Relaxed structures from a DFT study of Al(N(CH3)2)2(acac) adsorbed on Al/Ni-terminated NiAl(110)

They can include metastable forms and reference structures, such as a clean host or a free molecule. Learned potentials proposed many of the starting structures, and made any amorphous part.

A slab (Al57C9H19N2Ni56O2), relaxed in rev-vdW-DF2 with the first 56 atoms held:
145
Lattice="14.112 0 0 -4.704 11.6418 0 0 0 27.5" pbc="T T F"
Ni 0 0 6
Ni 7.056 0 6
Al 4.704 0.832 6
Al 11.76 0.832 6
Ni 2.352 1.663 6
Ni 9.408 1.663 6
Al 0 2.495 6
Al 7.056 2.495 6
Ni 4.704 3.326 6
Ni 11.76 3.326 6
Al 2.352 4.158 6
Al 9.408 4.158 6
Ni 0 4.989 6
Ni 7.056 4.989 6
Al -2.352 5.821 6
Al 4.704 5.821 6
Ni 2.352 6.652 6
Ni 9.408 6.652 6
Al 0 7.484 6
Al 7.056 7.484 6
Ni -2.352 8.316 6
Ni 4.704 8.316 6
Al 2.352 9.147 6
Al 9.408 9.147 6
Ni 0 9.979 6
Ni 7.056 9.979 6
Al -2.352 10.81 6
Al 4.704 10.81 6
Ni 3.528 0 8.037
Ni 10.584 0 8.037
Al 1.176 0.832 8.037
Al 8.232 0.832 8.037
Ni 5.88 1.663 8.037
Ni 12.936 1.663 8.037
Al 3.528 2.495 8.037
Al 10.584 2.495 8.037
Ni 1.176 3.326 8.037
Ni 8.232 3.326 8.037
Al -1.176 4.158 8.037
Al 5.88 4.158 8.037
Ni 3.528 4.989 8.037
Ni 10.584 4.989 8.037
Al 1.176 5.821 8.037
Al 8.232 5.821 8.037
Ni -1.176 6.652 8.037
Ni 5.88 6.652 8.037
Al 3.528 7.484 8.037
Al 10.584 7.484 8.037
Ni 1.176 8.316 8.037
Ni 8.232 8.316 8.037
Al -1.176 9.147 8.037
Al 5.88 9.147 8.037
Ni -3.528 9.979 8.037
Ni 3.528 9.979 8.037
Al 1.176 10.81 8.037
Al 8.232 10.81 8.037
Ni 7.058 0.005 10.039
Ni 9.414 1.663 10.044
Ni 4.71 3.327 10.036
Ni 11.759 3.327 10.041
Ni -0.001 4.991 10.032
Ni 7.056 4.993 10.042
Ni 9.403 6.649 10.034
Ni 2.354 6.653 10.038
Ni 4.7 8.317 10.046
Ni 7.05 9.98 10.036
Ni 0.02 0.013 10.064
Al 4.706 0.833 10.066
Al 11.764 0.832 10.069
Ni 2.336 1.643 10.067
Al 0 2.496 10.068
Al 7.066 2.501 10.066
Al 2.356 4.157 10.064
Al 9.408 4.157 10.074
Al 4.705 5.822 10.076
Al 11.758 5.822 10.069
Al -0.001 7.484 10.069
Al 7.051 7.485 10.072
Ni -2.336 8.332 10.066
Al 9.399 9.143 10.051
Al 2.35 9.151 10.065
Ni -0.025 9.97 10.066
Al -2.351 10.811 10.07
Al 4.702 10.811 10.075
Ni -3.534 9.978 11.95
Ni 10.589 0.005 11.995
Ni 5.907 1.682 11.979
Ni 12.961 1.667 11.986
Ni 1.172 3.318 11.972
Ni 8.236 3.329 12.002
Ni 3.521 4.984 11.997
Ni 10.587 4.987 11.997
Ni -1.172 6.67 11.984
Ni 5.88 6.659 12
Ni 1.162 8.314 11.975
Ni 8.232 8.319 11.991
Ni 3.52 9.975 11.999
Ni -1.203 11.619 12.007
Al 3.538 2.485 12.133
Al 10.577 7.481 12.141
Al 1.169 10.818 12.137
Al 8.229 10.809 12.145
Al 8.243 0.829 12.183
Al 10.596 2.494 12.194
Al -1.17 4.164 12.193
Al 5.88 4.168 12.185
Al 1.17 5.82 12.19
Al 8.232 5.824 12.197
Al 3.519 7.483 12.189
Al 5.878 9.152 12.196
Al 1.201 0.829 12.533
Al -1.178 9.165 12.534
N 1.415 0.701 14.556
N -1.256 9.392 14.559
Al -1.583 11.339 14.638
H -3.298 8.806 14.736
H 2.451 2.555 14.807
H 0.851 9.65 14.819
H 9.523 10.665 14.765
H 13.453 0.604 15.041
O 4.649 0.684 14.957
H 0.692 2.652 15.028
H -2.12 7.502 15.033
H 0.267 7.993 15.075
C 0.266 0.021 15.203
C 1.578 2.02 15.213
H 6.289 2.712 15.186
C -2.322 8.576 15.19
C 0.022 9.057 15.234
H 7.222 1.24 15.387
C 6.466 1.875 15.88
C 5.208 1.091 16.056
H 1.709 1.898 16.303
H -2.376 8.78 16.272
H -0.051 9.249 16.319
H -4.265 11.553 16.286
O -1.837 11.183 16.543
H 6.864 2.248 16.831
C 4.693 0.818 17.326
C 3.537 0.043 17.512
H 5.217 1.206 18.197
C -1.684 11.395 18.892
H 1.991 0.133 18.981
H -1.732 10.306 19.042
H 3.642 0.202 19.675

A slab (Al57C9H19N2Ni56O2), relaxed in rev-vdW-DF2 with the first 56 atoms held:
145
Lattice="14.112 0 0 -4.704 11.6418 0 0 0 27.5" pbc="T T F"
Ni 0 0 6
Ni 7.056 0 6
Al 4.704 0.832 6
Al 11.76 0.832 6
Ni 2.352 1.663 6
Ni 9.408 1.663 6
Al 0 2.495 6
Al 7.056 2.495 6
Ni 4.704 3.326 6
Ni 11.76 3.326 6
Al 2.352 4.158 6
Al 9.408 4.158 6
Ni 0 4.989 6
Ni 7.056 4.989 6
Al -2.352 5.821 6
Al 4.704 5.821 6
Ni 2.352 6.652 6
Ni 9.408 6.652 6
Al 0 7.484 6
Al 7.056 7.484 6
Ni -2.352 8.316 6
Ni 4.704 8.316 6
Al 2.352 9.147 6
Al 9.408 9.147 6
Ni 0 9.979 6
Ni 7.056 9.979 6
Al -2.352 10.81 6
Al 4.704 10.81 6
Ni 3.528 0 8.037
Ni 10.584 0 8.037
Al 1.176 0.832 8.037
Al 8.232 0.832 8.037
Ni 5.88 1.663 8.037
Ni 12.936 1.663 8.037
Al 3.528 2.495 8.037
Al 10.584 2.495 8.037
Ni 1.176 3.326 8.037
Ni 8.232 3.326 8.037
Al -1.176 4.158 8.037
Al 5.88 4.158 8.037
Ni 3.528 4.989 8.037
Ni 10.584 4.989 8.037
Al 1.176 5.821 8.037
Al 8.232 5.821 8.037
Ni -1.176 6.652 8.037
Ni 5.88 6.652 8.037
Al 3.528 7.484 8.037
Al 10.584 7.484 8.037
Ni 1.176 8.316 8.037
Ni 8.232 8.316 8.037
Al -1.176 9.147 8.037
Al 5.88 9.147 8.037
Ni -3.528 9.979 8.037
Ni 3.528 9.979 8.037
Al 1.176 10.81 8.037
Al 8.232 10.81 8.037
Ni 7.059 0.004 10.037
Ni 9.414 1.663 10.044
Ni 4.71 3.325 10.038
Ni 11.759 3.327 10.04
Ni 0 4.99 10.032
Ni 7.057 4.992 10.042
Ni 9.404 6.649 10.035
Ni 2.355 6.652 10.038
Ni 4.701 8.315 10.046
Ni 7.049 9.979 10.035
Ni 0.021 0.013 10.065
Al 4.706 0.832 10.067
Al 11.763 0.831 10.068
Ni 2.336 1.643 10.066
Al 0 2.496 10.069
Al 7.066 2.5 10.066
Al 2.357 4.156 10.064
Al 9.408 4.157 10.074
Al -2.354 5.822 10.069
Al 4.705 5.821 10.076
Al 0 7.484 10.068
Al 7.052 7.484 10.072
Ni -2.335 8.331 10.066
Al 9.399 9.143 10.051
Al 2.351 9.151 10.064
Ni -0.025 9.969 10.067
Al -2.351 10.811 10.069
Al 4.703 10.81 10.074
Ni -3.533 9.977 11.95
Ni 10.589 0.004 11.995
Ni 5.908 1.681 11.98
Ni 12.958 1.667 11.985
Ni 1.173 3.318 11.974
Ni 8.237 3.328 12.002
Ni 3.521 4.983 11.998
Ni 10.587 4.987 11.997
Ni -1.171 6.671 11.984
Ni 5.88 6.658 12
Ni 1.164 8.313 11.973
Ni 8.233 8.318 11.991
Ni 3.52 9.974 11.997
Ni -1.207 11.621 12.008
Al 3.536 2.484 12.136
Al 10.577 7.482 12.142
Al 1.169 10.82 12.136
Al 8.227 10.808 12.142
Al 8.242 0.828 12.185
Al 10.596 2.494 12.194
Al -1.17 4.164 12.193
Al 5.881 4.168 12.183
Al 1.17 5.819 12.191
Al 8.233 5.823 12.197
Al 3.52 7.481 12.189
Al 5.878 9.151 12.196
Al 1.193 0.827 12.532
Al -1.173 9.168 12.531
N 1.386 0.686 14.557
N -1.238 9.405 14.555
Al -1.603 11.349 14.638
H -3.263 8.768 14.749
H 9.533 10.618 14.748
H 2.368 2.568 14.813
H 0.86 9.732 14.814
H 13.425 0.537 15.031
O 4.563 0.788 14.961
H -2.05 7.492 15.029
H 0.337 8.051 15.044
H 0.61 2.608 15.059
H 7.052 1.588 15.247
C 1.518 2.003 15.225
C -2.276 8.561 15.193
C 0.053 9.103 15.22
C -4.454 11.617 15.194
H 5.999 2.987 15.338
C 6.305 2.083 15.889
C 5.123 1.187 16.063
H 1.666 1.874 16.312
H -2.326 8.758 16.276
H -0.022 9.275 16.309
H -4.283 11.504 16.277
O -1.845 11.165 16.542
H 6.759 2.367 16.845
C 4.667 0.821 17.332
C 3.543 0 17.514
H 5.198 1.194 18.206
C -1.629 11.274 18.893
H -1.612 10.179 19.002
H -2.676 11.59 19.018
H 3.69 0.085 19.679

A slab (Al57C9H19N2Ni56O2), relaxed in rev-vdW-DF2 with the first 56 atoms held:
145
Lattice="14.112 0 0 -4.704 11.6418 0 0 0 27.5" pbc="T T F"
Ni 0 0 6
Ni 7.056 0 6
Al 4.704 0.832 6
Al 11.76 0.832 6
Ni 2.352 1.663 6
Ni 9.408 1.663 6
Al 0 2.495 6
Al 7.056 2.495 6
Ni 4.704 3.326 6
Ni 11.76 3.326 6
Al 2.352 4.158 6
Al 9.408 4.158 6
Ni 0 4.989 6
Ni 7.056 4.989 6
Al -2.352 5.821 6
Al 4.704 5.821 6
Ni 2.352 6.652 6
Ni 9.408 6.652 6
Al 0 7.484 6
Al 7.056 7.484 6
Ni -2.352 8.316 6
Ni 4.704 8.316 6
Al 2.352 9.147 6
Al 9.408 9.147 6
Ni 0 9.979 6
Ni 7.056 9.979 6
Al -2.352 10.81 6
Al 4.704 10.81 6
Ni 3.528 0 8.037
Ni 10.584 0 8.037
Al 1.176 0.832 8.037
Al 8.232 0.832 8.037
Ni 5.88 1.663 8.037
Ni 12.936 1.663 8.037
Al 3.528 2.495 8.037
Al 10.584 2.495 8.037
Ni 1.176 3.326 8.037
Ni 8.232 3.326 8.037
Al -1.176 4.158 8.037
Al 5.88 4.158 8.037
Ni 3.528 4.989 8.037
Ni 10.584 4.989 8.037
Al 1.176 5.821 8.037
Al 8.232 5.821 8.037
Ni -1.176 6.652 8.037
Ni 5.88 6.652 8.037
Al 3.528 7.484 8.037
Al 10.584 7.484 8.037
Ni 1.176 8.316 8.037
Ni 8.232 8.316 8.037
Al -1.176 9.147 8.037
Al 5.88 9.147 8.037
Ni -3.528 9.979 8.037
Ni 3.528 9.979 8.037
Al 1.176 10.81 8.037
Al 8.232 10.81 8.037
Ni 14.109 0 10.031
Ni 2.353 1.666 10.037
Ni 4.7 3.328 10.043
Ni 7.054 4.988 10.032
Ni 9.418 6.64 10.045
Ni 2.365 6.659 10.028
Ni -2.348 8.319 10.031
Ni 4.709 8.317 10.047
Ni -0.003 9.982 10.041
Ni 7.053 9.973 10.037
Ni 2.34 11.636 10.027
Al 4.697 0.832 10.072
Al 11.757 0.831 10.069
Ni 9.432 1.686 10.084
Al -0.001 2.496 10.069
Al 7.048 2.487 10.053
Ni 11.763 3.321 10.101
Al 2.355 4.166 10.056
Al 9.418 4.156 10.075
Ni -0.03 4.974 10.083
Al 4.71 5.824 10.076
Al 11.759 5.811 10.075
Al 0.012 7.488 10.052
Al 7.06 7.481 10.075
Al 2.354 9.148 10.069
Al 9.409 9.146 10.073
Al -2.356 10.811 10.078
Al 4.695 10.81 10.056
Ni -1.168 6.684 11.95
Ni 3.521 0.005 12.001
Ni 5.872 1.666 11.989
Ni 12.916 1.688 11.977
Ni 1.19 3.331 11.965
Ni 8.202 3.331 11.951
Ni 3.532 4.987 11.993
Ni 10.607 4.956 12.029
Ni 5.891 6.658 12.006
Ni 1.176 8.325 11.989
Ni 8.24 8.314 11.999
Ni -3.538 9.976 12.006
Ni 3.531 9.971 11.994
Ni 5.867 11.629 11.967
Al 8.206 0.81 12.131
Al 1.206 5.837 12.13
Al 1.159 0.837 12.178
Al 3.524 2.495 12.193
Al 5.875 4.162 12.185
Al 8.244 5.812 12.172
Al 3.531 7.482 12.193
Al 10.592 7.471 12.167
Al 5.886 9.148 12.193
Al -1.179 9.158 12.184
Al 1.173 10.814 12.193
Al 8.228 10.824 12.18
Al 10.533 2.471 12.486
Al -1.136 4.197 12.484
N 10.342 2.501 14.546
N -1.097 4.388 14.542
H 8.39 3.373 14.575
H -1.267 6.52 14.567
H 12.02 1.212 14.803
H -0.439 2.377 14.8
Al 11.118 4.237 14.834
H 8.421 1.62 14.869
H 0.375 5.907 14.859
H 10.444 0.434 15.011
H 0.82 3.605 15.003
C 8.955 2.565 15.068
C -0.694 5.718 15.061
O 10.077 5.722 15.057
C 11.013 1.358 15.213
C -0.24 3.376 15.208
H 8.015 7.335 15.335
H 9.481 8.296 15.269
C 8.92 7.594 15.91
C 9.737 6.367 16.136
H 8.961 2.73 16.162
H -0.847 5.771 16.156
H 11.073 1.518 16.303
H -0.409 3.374 16.299
O 11.272 4.026 16.699
H 8.641 8.087 16.848
C 10.105 5.951 17.419
C 10.852 4.788 17.647
H 9.783 6.545 18.272
C 11.208 4.352 19.038
H 12.302 4.268 19.123
H 10.796 3.348 19.22
H 10.834 5.043 19.801

A slab (Al57C9H19N2Ni56O2), relaxed in rev-vdW-DF2 with the first 56 atoms held:
145
Lattice="14.112 0 0 -4.704 11.6418 0 0 0 27.5" pbc="T T F"
Ni 0 0 6
Ni 7.056 0 6
Al 4.704 0.832 6
Al 11.76 0.832 6
Ni 2.352 1.663 6
Ni 9.408 1.663 6
Al 0 2.495 6
Al 7.056 2.495 6
Ni 4.704 3.326 6
Ni 11.76 3.326 6
Al 2.352 4.158 6
Al 9.408 4.158 6
Ni 0 4.989 6
Ni 7.056 4.989 6
Al -2.352 5.821 6
Al 4.704 5.821 6
Ni 2.352 6.652 6
Ni 9.408 6.652 6
Al 0 7.484 6
Al 7.056 7.484 6
Ni -2.352 8.316 6
Ni 4.704 8.316 6
Al 2.352 9.147 6
Al 9.408 9.147 6
Ni 0 9.979 6
Ni 7.056 9.979 6
Al -2.352 10.81 6
Al 4.704 10.81 6
Ni 3.528 0 8.037
Ni 10.584 0 8.037
Al 1.176 0.832 8.037
Al 8.232 0.832 8.037
Ni 5.88 1.663 8.037
Ni 12.936 1.663 8.037
Al 3.528 2.495 8.037
Al 10.584 2.495 8.037
Ni 1.176 3.326 8.037
Ni 8.232 3.326 8.037
Al -1.176 4.158 8.037
Al 5.88 4.158 8.037
Ni 3.528 4.989 8.037
Ni 10.584 4.989 8.037
Al 1.176 5.821 8.037
Al 8.232 5.821 8.037
Ni -1.176 6.652 8.037
Ni 5.88 6.652 8.037
Al 3.528 7.484 8.037
Al 10.584 7.484 8.037
Ni 1.176 8.316 8.037
Ni 8.232 8.316 8.037
Al -1.176 9.147 8.037
Al 5.88 9.147 8.037
Ni -3.528 9.979 8.037
Ni 3.528 9.979 8.037
Al 1.176 10.81 8.037
Al 8.232 10.81 8.037
Ni 0.009 0.008 10.035
Ni 7.061 0 10.04
Ni 2.348 1.654 10.041
Ni 9.406 1.66 10.037
Ni 4.693 3.315 10.027
Ni 11.756 3.33 10.041
Ni -0.011 4.991 10.038
Ni -2.343 8.31 10.042
Al 9.428 9.155 10.048
Ni 0.004 9.974 10.041
Ni 7.061 9.982 10.037
Al 4.705 0.824 10.075
Al 11.764 0.839 10.07
Al -0.005 2.497 10.072
Al 7.051 2.499 10.065
Al 2.333 4.149 10.05
Al 9.407 4.159 10.07
Ni 7.076 5.018 10.076
Al 4.701 5.811 10.06
Al 11.752 5.821 10.074
Ni 9.389 6.645 10.073
Ni 2.377 6.66 10.087
Al 0.007 7.481 10.07
Al 7.058 7.493 10.056
Ni 4.686 8.293 10.077
Al 2.354 9.146 10.075
Al -2.346 10.806 10.073
Al 4.708 10.806 10.062
Ni 3.496 4.952 11.946
Ni 8.266 8.329 11.942
Ni 10.583 0.004 11.985
Ni 5.885 1.662 11.994
Ni 12.935 1.671 11.999
Ni 1.171 3.319 11.994
Ni 8.229 3.341 11.975
Ni 10.545 4.99 11.998
Ni -1.179 6.651 11.993
Ni 5.89 6.664 11.977
Ni 1.201 8.31 11.993
Ni -3.522 9.976 11.997
Ni 3.544 9.968 11.982
Ni -1.173 11.631 11.999
Al 5.855 4.165 12.134
Al 1.177 0.828 12.197
Al 8.234 0.832 12.189
Al 3.526 2.478 12.185
Al 10.576 2.5 12.194
Al -1.192 4.162 12.195
Al 1.155 5.814 12.161
Al 10.595 7.482 12.165
Al -1.162 9.14 12.197
Al 5.907 9.159 12.177
Al 1.188 10.803 12.192
Al 8.248 10.82 12.153
Al 8.184 5.835 12.534
Al 3.563 7.458 12.496
Al 5.964 7.002 14.44
H 3.588 5.118 14.52
N 7.784 6.016 14.51
N 3.897 7.228 14.468
O 6.409 8.789 14.734
H 6.892 4.09 14.757
H 8.9 7.814 14.76
H 3.84 9.329 14.826
H 8.644 4.134 15.047
C 3.253 6.028 15.047
H 2.153 6.082 14.95
H 6.186 11.366 15.037
H 9.8 6.323 15.146
C 7.705 4.699 15.184
C 8.812 6.815 15.214
C 3.417 8.4 15.236
H 2.318 8.477 15.162
H 7.888 10.985 15.256
C 6.895 10.879 15.729
C 6.56 9.433 15.857
H 3.504 5.934 16.117
H 7.512 4.827 16.262
O 5.85 6.662 16.308
H 8.56 6.925 16.284
H 3.687 8.312 16.304
H 6.901 11.393 16.697
C 6.429 8.821 17.106
C 6.08 7.469 17.279
H 6.591 9.43 17.993
C 5.946 6.884 18.655
H 6.658 6.052 18.766
H 4.938 6.457 18.771
H 6.124 7.622 19.445
